Relaxed structures: Fm-3m K2PtCl6(100) on R-3c IrF3(10-11)

2 cells of K2PtCl6(100) on 4 of IrF3(10-11), with [010] along [10-1-2]; the film is strained by +1.2% and −1.7% in the plane and +0.5% along its normal. The learned potential PET-MAD placed the film on the substrate, for up to three pairs of terminations. DFT then relaxed up to 6 Å on each side of the interface, with the rest of the substrate held and the rest of the film rigid, and the same atoms of each slab alone.

The interface (48 Cl, 108 F, 36 Ir, 16 K and 8 Pt atoms), relaxed in r2SCAN+rVV10:
216
Lattice="0 9.4981 0 -9.7763 0 0 0 0 53.76" pbc="T T F"
F -8.191 3.015 7.146
F -3.303 3.015 7.146
F -5.898 5.1 8.016
F -1.01 5.1 8.016
F -8.273 0.588 8.145
F -3.385 0.588 8.145
Ir -9.384 2.333 8.391
Ir -4.496 2.333 8.391
F -6.479 7.976 8.615
F -1.59 7.976 8.615
F -8.408 5.311 9.009
F -3.519 5.311 9.009
F -5.702 1.025 9.347
F -0.813 1.025 9.347
Ir -5 4.269 9.406
Ir -0.112 4.269 9.406
Ir -7.291 9.296 9.686
Ir -2.403 9.296 9.686
F -6.757 3.437 9.951
F -1.869 3.437 9.951
F -8.867 8.106 9.996
F -3.979 8.106 9.996
F -5.637 5.947 10.669
F -0.749 5.947 10.669
F -8.229 1.188 10.832
F -3.341 1.188 10.832
F -9.052 3.775 11.21
F -4.164 3.775 11.21
F -6.47 8.57 11.357
F -1.581 8.57 11.357
Ir -7.394 2.749 11.717
Ir -2.505 2.749 11.717
Ir -9.732 7.452 11.691
Ir -4.844 7.452 11.691
F -5.721 1.671 12.044
F -0.832 1.671 12.044
F -8.09 6.351 11.999
F -3.202 6.351 11.999
F -6.494 4.252 12.691
F -1.606 4.252 12.691
F -8.899 8.956 12.743
F -4.011 8.956 12.743
F -8.122 2.071 13.438
F -3.234 2.071 13.438
F -5.678 6.82 13.438
F -0.789 6.82 13.438
Ir -4.888 0.976 13.733
Ir 0 0.976 13.733
Ir -7.332 5.725 13.733
Ir -2.444 5.725 13.733
F -8.987 4.629 14.028
F -4.099 4.629 14.028
F -6.543 9.378 14.028
F -1.655 9.378 14.028
F -5.753 2.477 14.744
F -0.865 2.477 14.744
F -8.197 7.226 14.744
F -3.309 7.226 14.744
F -8.987 0.325 15.459
F -4.099 0.325 15.459
F -6.543 5.074 15.459
F -1.655 5.074 15.459
Ir -4.888 3.979 15.754
Ir 0 3.979 15.754
Ir -7.332 8.728 15.754
Ir -2.444 8.728 15.754
F -8.122 2.884 16.049
F -3.234 2.884 16.049
F -5.678 7.633 16.049
F -0.789 7.633 16.049
F -6.467 0.732 16.765
F -1.579 0.732 16.765
F -8.911 5.481 16.765
F -4.023 5.481 16.765
F -5.678 3.329 17.48
F -0.789 3.329 17.48
F -8.122 8.078 17.48
F -3.234 8.078 17.48
Ir -7.332 2.233 17.775
Ir -2.444 2.233 17.775
Ir -4.888 6.982 17.775
Ir 0 6.982 17.775
F -8.987 1.138 18.071
F -4.099 1.138 18.071
F -6.543 5.887 18.071
F -1.655 5.887 18.071
F -8.197 3.735 18.786
F -3.309 3.735 18.786
F -5.753 8.484 18.786
F -0.865 8.484 18.786
F -6.543 1.583 19.501
F -1.655 1.583 19.501
F -8.987 6.332 19.501
F -4.099 6.332 19.501
Ir -4.888 0.488 19.797
Ir 0 0.488 19.797
Ir -7.332 5.237 19.797
Ir -2.444 5.237 19.797
F -5.678 4.141 20.092
F -0.789 4.141 20.092
F -8.122 8.89 20.092
F -3.234 8.89 20.092
F -8.928 1.994 20.808
F -4.008 1.959 20.84
F -1.59 6.741 20.811
F -6.487 6.763 20.783
F -8.142 4.605 21.526
F -3.234 4.61 21.533
F -5.692 9.325 21.504
F -0.763 9.312 21.515
Ir -4.883 3.497 21.784
Ir -0.017 3.502 21.826
Ir -7.344 8.235 21.844
Ir -2.427 8.245 21.851
F -6.536 2.396 21.979
F -1.646 2.395 22.14
F -8.973 7.132 22.232
F -4.102 7.244 22.257
F -5.76 5.064 22.631
F -8.2 0.243 22.859
F -3.254 0.239 22.912
F -0.824 4.991 22.858
F -8.99 2.916 23.541
F -4.085 2.96 23.532
F -6.608 7.516 23.577
F -1.605 7.537 23.563
Ir -7.32 1.794 23.737
Ir -2.47 1.811 23.887
Ir -4.984 6.379 23.942
F -5.75 0.739 24.043
Ir -9.712 6.462 23.972
F -0.915 0.765 24.26
F -3.238 5.486 24.287
F -8.073 5.395 24.54
F -6.388 3.315 24.59
F -1.719 3.376 24.884
F -9.033 7.951 24.975
F -4.258 7.733 25.112
F -7.986 1.263 25.433
F -3.28 1.218 25.546
Ir -6.345 5.071 25.586
F -0.749 5.786 25.705
Ir -2.539 4.81 26.073
K -1.659 8.695 26.09
K -6.015 9.2 26.395
Cl -4.639 3.973 26.555
F -6.497 6.604 26.699
Cl -8.844 9.064 27.51
Cl -3.234 6.402 27.661
Cl -1.772 3.724 27.97
Pt -3.887 4.399 28.876
Cl -4.424 2.283 29.549
Cl -5.957 5.146 29.519
Cl -8.767 2.044 29.687
Cl -6.488 9.129 29.769
Pt -8.826 9.207 29.777
Cl -1.385 9.274 29.768
Cl -8.891 6.88 29.883
Cl -3.027 4.82 30.987
K -6.515 2.103 32.01
K -1.375 2.083 32.031
K -6.47 6.993 32.14
Cl -8.796 9.332 32.127
Cl -8.806 4.503 32.163
K -1.262 7.096 32.175
Cl -3.917 9.274 32.156
Cl -3.846 2.109 34.482
Cl -8.875 2.212 34.483
Pt -8.806 4.535 34.486
Cl -6.477 4.465 34.487
Cl -1.36 4.603 34.484
Cl -8.735 6.858 34.482
Cl -3.986 6.96 34.483
Cl -1.589 9.214 34.487
Pt -3.918 9.284 34.486
Cl -6.248 9.351 34.484
Cl -8.809 4.538 36.813
Cl -3.921 9.287 36.813
K -6.367 2.16 36.917
K -1.479 2.162 36.909
K -6.367 6.911 36.909
K -1.479 6.909 36.917
Cl -3.919 4.536 37.014
Cl -8.807 9.285 37.014
Cl -8.735 2.109 39.338
Cl -3.986 2.212 39.339
Pt -3.918 4.535 39.341
Cl -1.589 4.465 39.343
Cl -6.248 4.603 39.34
Cl -3.846 6.858 39.338
Cl -8.875 6.96 39.339
Cl -6.477 9.214 39.343
Pt -8.806 9.284 39.341
Cl -1.36 9.351 39.34
K -1.482 2.156 41.739
Cl -3.923 4.534 41.673
K -6.37 6.905 41.739
Cl -8.812 9.284 41.673
K -6.369 2.159 41.798
K -1.481 6.908 41.798
Cl -8.8 4.534 41.922
Cl -3.912 9.283 41.922
Cl -3.88 2.117 44.218
Cl -8.847 2.202 44.214
Pt -8.806 4.534 44.248
Cl -6.475 4.473 44.219
Cl -1.362 4.588 44.206
Cl -8.768 6.866 44.218
Cl -3.959 6.951 44.214
Cl -1.587 9.223 44.219
Cl -6.25 9.337 44.206
Pt -3.918 9.283 44.248
K -1.475 2.161 46.147
K -6.363 6.91 46.147
Cl -8.813 4.535 46.601
Cl -3.925 9.284 46.601

The strained slab of Fm-3m K2PtCl6(100) alone (48 Cl, 16 K and 8 Pt atoms), relaxed in r2SCAN+rVV10:
72
Lattice="0 9.4981 0 -9.7763 0 0 0 0 33.6" pbc="T T F"
Cl -3.905 4.535 7.132
Cl -8.792 9.283 7.133
K -6.346 2.163 7.585
K -1.456 6.913 7.584
Cl -8.758 2.116 9.511
Cl -3.935 2.209 9.515
Pt -3.903 4.537 9.474
Cl -1.574 4.495 9.513
Cl -6.231 4.579 9.517
Cl -3.87 6.865 9.51
Cl -8.824 6.959 9.516
Cl -6.463 9.244 9.515
Pt -8.791 9.286 9.476
Cl -1.344 9.328 9.517
Cl -3.901 4.54 11.801
Cl -8.79 9.289 11.802
K -1.461 2.164 11.905
K -6.349 6.913 11.905
K -6.35 2.163 11.967
Cl -8.789 4.537 12.047
K -1.462 6.912 11.966
Cl -3.901 9.287 12.047
Cl -3.83 2.113 14.37
Cl -8.858 2.216 14.371
Pt -8.79 4.539 14.373
Cl -6.461 4.469 14.374
Cl -1.343 4.607 14.372
Cl -8.718 6.862 14.37
Cl -3.97 6.965 14.371
Cl -1.572 9.218 14.374
Pt -3.902 9.288 14.373
Cl -6.231 9.356 14.372
Cl -8.793 4.542 16.701
Cl -3.905 9.291 16.701
K -6.351 2.164 16.804
K -1.462 2.166 16.797
K -6.351 6.915 16.797
K -1.463 6.913 16.804
Cl -3.902 4.54 16.902
Cl -8.79 9.289 16.902
Cl -8.718 2.113 19.225
Cl -3.97 2.216 19.227
Pt -3.902 4.539 19.229
Cl -1.572 4.469 19.23
Cl -6.231 4.607 19.227
Cl -3.83 6.862 19.225
Cl -8.858 6.965 19.227
Cl -6.461 9.218 19.23
Pt -8.79 9.288 19.229
Cl -1.343 9.356 19.227
K -1.465 2.16 21.626
Cl -3.907 4.538 21.561
K -6.354 6.909 21.626
Cl -8.795 9.288 21.561
K -6.353 2.163 21.685
K -1.464 6.913 21.685
Cl -8.783 4.538 21.81
Cl -3.895 9.287 21.81
Cl -3.864 2.121 24.105
Cl -8.831 2.206 24.102
Pt -8.79 4.538 24.135
Cl -6.458 4.478 24.106
Cl -1.345 4.592 24.094
Cl -8.752 6.87 24.105
Cl -3.943 6.955 24.102
Cl -1.57 9.227 24.106
Cl -6.233 9.341 24.094
Pt -3.902 9.287 24.135
K -1.458 2.165 26.035
K -6.347 6.914 26.035
Cl -8.797 4.539 26.489
Cl -3.908 9.288 26.489
